Relaxed surfaces of Rh3B (Pnma)

Miller indices refer to the conventional cell with roughly a = 5.4 Å, b = 7.5 Å, c = 4.8 Å. A slab's termination, or an adsorbate's site, needn't be the most stable one. Unless it was free, the lattice is the bulk crystal's, which may come from another functional.

A (001) slab (12 B and 36 Rh atoms), relaxed in r2SCAN:
48
Lattice="5.4405 0 0 0 7.3359 0 0 0 28.0195" pbc="T T F"
B 2.292 1.834 7.563
Rh 3.791 0.446 7.73
Rh 3.791 3.222 7.73
Rh 5.178 5.502 7.804
Rh 1.014 0.466 8.318
Rh 1.014 3.202 8.318
Rh 2.481 5.502 8.517
B 4.876 1.834 8.9
B 0.635 5.502 9.609
Rh 2.911 1.834 9.923
Rh 4.444 4.156 10.097
Rh 4.444 6.848 10.097
Rh 1.723 4.146 10.799
Rh 1.723 6.858 10.799
Rh 0.177 1.834 10.929
B 3.317 5.502 11.326
B 2.103 1.834 11.898
Rh 5.224 5.502 12.329
Rh 3.727 0.497 12.441
Rh 3.727 3.171 12.441
Rh 1.019 0.488 13.195
Rh 1.019 3.18 13.195
Rh 2.506 5.502 13.303
B 4.843 1.834 13.694
B 0.598 5.502 14.326
Rh 2.935 1.834 14.717
Rh 4.421 4.156 14.825
Rh 4.421 6.848 14.825
Rh 1.713 4.165 15.578
Rh 1.713 6.839 15.578
Rh 0.216 1.834 15.69
B 3.337 5.502 16.122
B 2.124 1.834 16.693
Rh 5.263 5.502 17.09
Rh 3.718 0.478 17.22
Rh 3.718 3.19 17.22
Rh 0.996 0.488 17.923
Rh 0.996 3.18 17.923
Rh 2.529 5.502 18.097
B 4.806 1.834 18.411
B 0.564 5.502 19.119
Rh 2.959 1.834 19.503
Rh 4.427 4.134 19.701
Rh 4.427 6.87 19.701
Rh 0.263 1.834 20.216
Rh 1.649 4.114 20.289
Rh 1.649 6.89 20.289
B 3.149 5.502 20.457

A (010) slab (8 B and 24 Rh atoms), relaxed in r2SCAN:
32
Lattice="4.7678 0 0 0 5.4405 0 0 0 28.0285" pbc="T T F"
Rh 1.551 1.034 7.272
Rh 0.833 3.754 7.272
Rh 4.011 0.213 8.473
B 0.305 2.126 8.526
Rh 3.14 2.934 8.473
B 2.079 4.846 8.526
Rh 1.547 1.027 9.882
Rh 0.837 3.747 9.882
Rh 3.956 1.716 10.829
Rh 3.196 4.436 10.829
B 2.707 0.602 12.169
Rh 1.674 2.505 12.185
B 4.444 3.322 12.169
Rh 0.71 5.226 12.185
Rh 3.954 1.703 13.521
Rh 3.198 4.423 13.521
Rh 1.57 1.018 14.508
Rh 0.814 3.738 14.508
Rh 4.058 0.215 15.844
Rh 3.094 2.935 15.844
B 0.324 2.118 15.86
B 2.06 4.839 15.86
Rh 1.572 1.005 17.199
Rh 0.812 3.725 17.199
Rh 3.931 1.693 18.146
Rh 3.221 4.413 18.146
B 2.689 0.594 19.502
B 4.463 3.314 19.502
Rh 1.627 2.507 19.555
Rh 0.757 5.227 19.555
Rh 3.935 1.686 20.756
Rh 3.217 4.406 20.756

A (031) slab (20 B and 60 Rh atoms), relaxed in r2SCAN:
80
Lattice="5.4405 0 0 0 16.0748 0 0 0 24.4158" pbc="T T F"
B 3.34 7.028 7.534
B 4.821 15.065 7.534
Rh 4.398 3.275 7.626
Rh 3.763 11.312 7.626
Rh 3.732 0.718 7.822
Rh 5.204 6.076 7.782
Rh 4.428 8.755 7.822
Rh 2.957 14.114 7.782
Rh 1.721 2.499 7.962
Rh 0.999 10.536 7.962
Rh 2.508 5.193 8.085
Rh 1.643 7.989 8.064
Rh 0.213 13.231 8.085
Rh 1.077 16.027 8.064
B 0.61 4.266 8.434
B 2.111 12.304 8.434
B 3.309 2.812 9.337
B 4.852 10.85 9.337
Rh 5.244 1.805 9.769
Rh 3.682 7.109 9.791
Rh 2.916 9.843 9.769
Rh 4.478 15.147 9.791
Rh 4.428 4.51 9.986
Rh 3.733 12.547 9.986
Rh 1.021 6.412 10.141
Rh 1.699 14.449 10.141
Rh 2.525 1.006 10.242
Rh 0.195 9.043 10.242
Rh 1.661 3.86 10.282
Rh 1.06 11.898 10.282
B 0.628 0.13 10.778
B 2.092 8.167 10.778
B 4.844 6.607 11.522
B 3.317 14.644 11.522
Rh 3.713 2.836 11.89
Rh 4.447 10.873 11.89
Rh 2.955 5.661 12.004
Rh 5.205 13.698 12.004
Rh 4.415 0.277 12.187
Rh 1.025 2.177 12.229
Rh 3.745 8.314 12.187
Rh 1.695 10.214 12.229
Rh 0.235 4.83 12.411
Rh 2.485 12.867 12.411
Rh 0.993 7.655 12.525
Rh 1.727 15.692 12.525
B 2.124 3.884 12.894
B 0.596 11.921 12.894
B 4.813 2.324 13.638
B 3.348 10.361 13.638
Rh 4.381 6.63 14.134
Rh 3.78 14.668 14.134
Rh 2.915 1.448 14.174
Rh 5.245 9.485 14.174
Rh 3.742 4.079 14.275
Rh 4.419 12.117 14.275
Rh 1.707 5.981 14.43
Rh 1.013 14.018 14.43
Rh 0.196 0.648 14.647
Rh 0.962 3.382 14.625
Rh 2.524 8.685 14.647
Rh 1.758 11.419 14.625
B 0.589 7.678 15.079
B 2.131 15.716 15.079
B 3.33 6.224 15.981
B 4.831 14.262 15.981
Rh 5.228 5.297 16.331
Rh 2.933 13.335 16.331
Rh 4.363 2.501 16.352
Rh 3.798 10.539 16.352
Rh 4.441 7.992 16.454
Rh 3.72 16.029 16.454
Rh 1.708 1.736 16.594
Rh 2.484 4.414 16.634
Rh 1.012 9.773 16.594
Rh 0.237 12.452 16.634
Rh 1.678 7.216 16.79
Rh 1.042 15.254 16.79
B 0.62 3.463 16.882
B 2.101 11.5 16.882

A (110) slab (12 B and 36 Rh atoms), relaxed in r2SCAN:
48
Lattice="4.7678 0 0 0 9.1331 0 0 0 26.4005" pbc="T T F"
Rh 1.569 7.259 7.318
B 0.37 8.904 7.399
Rh 0.72 1.821 7.742
Rh 0.786 4.655 7.682
Rh 3.117 3.071 7.824
Rh 3.113 0.276 7.864
B 2.77 5.111 8.097
Rh 3.978 6.829 8.244
B 2.049 1.501 9.348
Rh 0.821 8.861 9.406
Rh 1.639 6.236 9.756
Rh 3.899 4.679 9.897
Rh 1.528 3.498 9.972
Rh 4.024 1.894 10.118
B 4.397 6.705 10.35
Rh 3.17 8.43 10.505
Rh 1.578 1.319 11.515
B 0.288 3.011 11.646
Rh 0.704 7.807 11.914
Rh 0.815 5.065 12.121
Rh 3.197 6.267 12.091
Rh 3.09 3.531 12.303
B 2.707 8.306 12.588
Rh 3.961 0.917 12.663
Rh 0.807 2.913 13.738
B 2.061 4.657 13.812
Rh 1.678 0.299 14.097
Rh 1.57 6.696 14.309
Rh 3.953 7.898 14.28
Rh 4.064 5.157 14.487
B 4.48 0.819 14.754
Rh 3.19 2.511 14.886
Rh 1.598 4.534 15.895
B 0.371 6.258 16.05
Rh 0.743 1.936 16.282
Rh 3.239 0.332 16.429
Rh 0.869 8.284 16.504
Rh 3.129 6.727 16.645
Rh 3.946 4.103 16.995
B 2.719 2.329 17.052
Rh 0.79 6.134 18.156
B 1.998 7.852 18.303
Rh 1.654 3.554 18.537
Rh 1.651 0.759 18.577
Rh 4.047 2.009 18.659
Rh 3.981 8.308 18.718
B 4.398 4.059 19.002
Rh 3.199 5.704 19.082

A (101) slab (12 B and 36 Rh atoms), relaxed in r2SCAN:
48
Lattice="7.234 0 0 0 7.3359 0 0 0 24.3214" pbc="T T F"
Rh 5.964 4.107 7.445
Rh 3.664 5.502 7.394
Rh 5.964 6.897 7.445
Rh 0.187 1.834 7.537
B 2.266 1.834 8.113
B 5.505 1.834 8.402
Rh 1.298 4.107 8.453
Rh 1.298 6.897 8.453
Rh 3.851 0.524 8.575
Rh 3.851 3.143 8.575
B 6.891 5.502 8.625
B 2.746 5.502 9.192
Rh 4.894 5.502 9.745
Rh 6.405 0.483 9.893
Rh 6.405 3.185 9.893
Rh 1.538 1.834 10.027
Rh 0.364 5.502 10.686
Rh 2.804 4.152 10.863
Rh 2.804 6.852 10.863
Rh 4.255 1.834 11.025
B 6.32 1.834 11.586
B 2.345 1.834 12.011
Rh 5.32 4.147 12.123
Rh 5.32 6.857 12.123
Rh 0.671 0.479 12.199
Rh 0.671 3.189 12.199
B 3.645 5.502 12.311
B 6.904 5.502 12.735
Rh 1.735 5.502 13.296
Rh 3.186 0.484 13.458
Rh 3.186 3.184 13.458
Rh 5.626 1.834 13.635
Rh 4.452 5.502 14.294
Rh 6.819 4.15 14.429
Rh 6.819 6.853 14.429
Rh 1.096 1.834 14.577
B 3.244 1.834 15.129
B 6.333 1.834 15.697
Rh 2.139 4.192 15.747
Rh 2.139 6.811 15.747
Rh 4.692 0.439 15.869
Rh 4.692 3.229 15.869
B 0.485 5.502 15.919
B 3.724 5.502 16.208
Rh 5.803 5.502 16.784
Rh 0.026 0.439 16.876
Rh 2.326 1.834 16.927
Rh 0.026 3.229 16.876

A (021) slab (16 B and 48 Rh atoms), relaxed in r2SCAN:
64
Lattice="5.4405 0 0 0 12.0309 0 0 0 25.6555" pbc="T T F"
Rh 3.668 11.665 7.337
Rh 0.163 1.531 7.527
Rh 0.977 11.002 7.787
B 3.348 7.472 7.876
Rh 4.437 9.203 7.919
B 2.079 0.953 7.961
Rh 5.212 6.569 8.279
Rh 1.649 8.506 8.283
Rh 4.497 3.811 8.543
Rh 2.536 5.769 8.728
Rh 1.721 3.211 8.84
B 4.839 11.575 9.055
Rh 3.668 1.348 9.332
B 0.608 4.958 9.344
Rh 2.918 10.635 9.69
Rh 1.051 0.726 9.845
Rh 3.686 7.915 10.112
Rh 0.202 9.919 10.24
B 3.344 3.549 10.284
Rh 1.025 7.26 10.577
Rh 4.413 5.414 10.757
B 2.097 9.105 10.879
Rh 5.247 2.82 11.036
Rh 1.746 4.749 11.117
Rh 4.425 -0.001 11.526
Rh 2.533 2.055 11.686
B 4.858 7.74 11.899
Rh 1.712 11.442 12.026
Rh 3.765 9.538 12.249
B 0.613 1.252 12.257
Rh 2.973 6.917 12.569
Rh 1.032 8.942 12.687
Rh 3.753 4.13 12.968
Rh 0.253 6.155 13.087
Rh 1.045 3.535 13.407
B 3.333 11.82 13.398
Rh 4.432 1.63 13.629
B 2.138 5.332 13.757
Rh 5.253 11.017 13.97
Rh 1.705 1.042 14.129
Rh 4.466 8.323 14.538
Rh 2.527 10.252 14.619
B 4.817 3.967 14.777
Rh 1.693 7.658 14.898
Rh 3.746 5.812 15.079
Rh 2.923 3.153 15.416
B 0.623 9.524 15.371
Rh 0.966 5.157 15.544
Rh 3.771 0.315 15.81
Rh 0.198 2.437 15.966
B 3.328 8.114 16.312
Rh 0.948 11.724 16.323
B 2.119 1.497 16.601
Rh 4.441 9.861 16.816
Rh 5.256 7.303 16.928
Rh 1.777 9.262 17.112
Rh 4.369 4.567 17.373
Rh 2.492 6.503 17.377
B 4.799 0.089 17.694
Rh 1.717 3.869 17.736
B 0.628 5.6 17.779
Rh 3.697 2.07 17.869
Rh 2.884 11.541 18.129
Rh 0.948 1.407 18.319
